Relaxed structures: Fm-3m Ag(100) on Fm-3m CdO(100)

5 cells of Ag(100) on 4 of CdO(100), with [031] along [011]; the film is strained by +3.1% and +3.1% in the plane and −4.3% along its normal. The learned potential PET-MAD placed the film on the substrate, for up to three pairs of terminations. DFT then relaxed up to 6 Å on each side of the interface, with the rest of the substrate held and the rest of the film rigid, and the same atoms of each slab alone.

The interface (Ag30Cd40O40), relaxed in r2SCAN+rVV10:
110
Lattice="6.6548 0 0 0 6.6548 0 0 0 48" pbc="T T F"
Cd 1.665 1.662 7.398
Cd 4.992 1.662 7.398
O 0 3.326 7.39
O 3.327 3.326 7.39
Cd 1.665 4.989 7.398
Cd 4.992 4.989 7.398
O 0 6.654 7.39
O 3.327 6.654 7.39
O 1.66 1.662 9.734
O 4.987 1.662 9.734
Cd 3.325 3.325 9.722
Cd 6.652 3.325 9.722
O 1.66 4.989 9.734
O 4.987 4.989 9.734
Cd 3.325 6.653 9.722
Cd 6.652 6.653 9.722
O 0 0 12.062
O 3.327 0 12.062
Cd 1.664 1.664 12.062
Cd 4.991 1.664 12.062
O 0 3.327 12.062
O 3.327 3.327 12.062
Cd 1.664 4.991 12.062
Cd 4.991 4.991 12.062
Cd 0 0 14.415
Cd 3.327 0 14.415
O 1.664 1.664 14.415
O 4.991 1.664 14.415
Cd 0 3.327 14.415
Cd 3.327 3.327 14.415
O 1.664 4.991 14.415
O 4.991 4.991 14.415
O 0 0 16.768
O 3.327 0 16.768
Cd 1.664 1.664 16.768
Cd 4.991 1.664 16.768
O 0 3.327 16.768
O 3.327 3.327 16.768
Cd 1.664 4.991 16.768
Cd 4.991 4.991 16.768
Cd 0 0 19.12
Cd 3.327 0 19.12
O 1.664 1.664 19.12
O 4.991 1.664 19.12
Cd 0 3.327 19.12
Cd 3.327 3.327 19.12
O 1.664 4.991 19.12
O 4.991 4.991 19.12
O 0 0 21.473
O 3.327 0 21.473
Cd 1.664 1.664 21.473
Cd 4.991 1.664 21.473
O 0 3.327 21.473
O 3.327 3.327 21.473
Cd 1.664 4.991 21.473
Cd 4.991 4.991 21.473
Cd 0 0 23.826
Cd 3.327 0 23.826
O 1.664 1.664 23.826
O 4.991 1.664 23.826
Cd 0 3.327 23.826
Cd 3.327 3.327 23.826
O 1.664 4.991 23.826
O 4.991 4.991 23.826
Cd 1.668 1.657 26.146
Cd 4.985 1.659 26.146
Cd 1.67 4.995 26.146
Cd 4.987 4.997 26.146
O 0 3.328 26.175
O 3.327 3.328 26.178
O 0 6.654 26.178
O 3.327 6.654 26.2
Cd 3.326 0 28.538
Cd 6.654 0 28.466
O 1.652 1.65 28.508
O 4.979 1.675 28.508
Cd 0.001 3.327 28.455
Cd 3.328 3.326 28.466
O 1.676 4.979 28.508
O 5.003 5.003 28.508
Ag 1.362 0.773 30.891
Ag 4.101 1.949 30.89
Ag 2.534 4.686 30.889
Ag 5.278 5.862 30.888
Ag 6.645 3.315 31.202
Ag 3.319 6.644 32.831
Ag 5.97 1.228 32.871
Ag 2.078 2.642 32.872
Ag 4.559 3.994 32.871
Ag 0.667 5.402 32.871
Ag 1.335 0.678 34.828
Ag 4.008 1.973 34.828
Ag 6.645 3.316 34.752
Ag 2.629 4.66 34.828
Ag 5.303 5.955 34.829
Ag 5.98 1.32 36.754
Ag 1.988 2.651 36.754
Ag 4.649 3.982 36.754
Ag 0.657 5.313 36.754
Ag 3.318 6.644 36.754
Ag 1.319 0.653 38.717
Ag 3.981 1.984 38.717
Ag 6.643 3.315 38.717
Ag 2.65 4.646 38.717
Ag 5.312 5.977 38.717
Ag 5.975 1.32 40.628
Ag 1.982 2.651 40.628
Ag 4.644 3.982 40.628
Ag 0.651 5.313 40.628
Ag 3.313 6.644 40.628

The strained slab of Fm-3m Ag(100) alone (Ag30), relaxed in r2SCAN+rVV10:
30
Lattice="6.6548 0 0 0 6.6548 0 0 0 23.04" pbc="T T F"
Ag 1.317 0.653 6.673
Ag 3.979 1.984 6.673
Ag 6.641 3.315 6.673
Ag 2.648 4.646 6.673
Ag 5.31 5.977 6.673
Ag 5.978 1.318 8.585
Ag 1.985 2.648 8.585
Ag 4.647 3.979 8.585
Ag 0.654 5.31 8.585
Ag 3.316 6.641 8.585
Ag 1.321 0.651 10.547
Ag 3.983 1.982 10.547
Ag 6.645 3.313 10.547
Ag 2.652 4.644 10.547
Ag 5.314 5.975 10.547
Ag 5.981 1.317 12.493
Ag 1.988 2.648 12.493
Ag 4.65 3.978 12.493
Ag 0.657 5.309 12.493
Ag 3.319 6.64 12.493
Ag 1.319 0.65 14.455
Ag 3.981 1.981 14.455
Ag 6.643 3.312 14.455
Ag 2.65 4.643 14.455
Ag 5.312 5.974 14.455
Ag 5.975 1.317 16.367
Ag 1.983 2.648 16.367
Ag 4.644 3.979 16.367
Ag 0.651 5.31 16.367
Ag 3.313 6.641 16.367
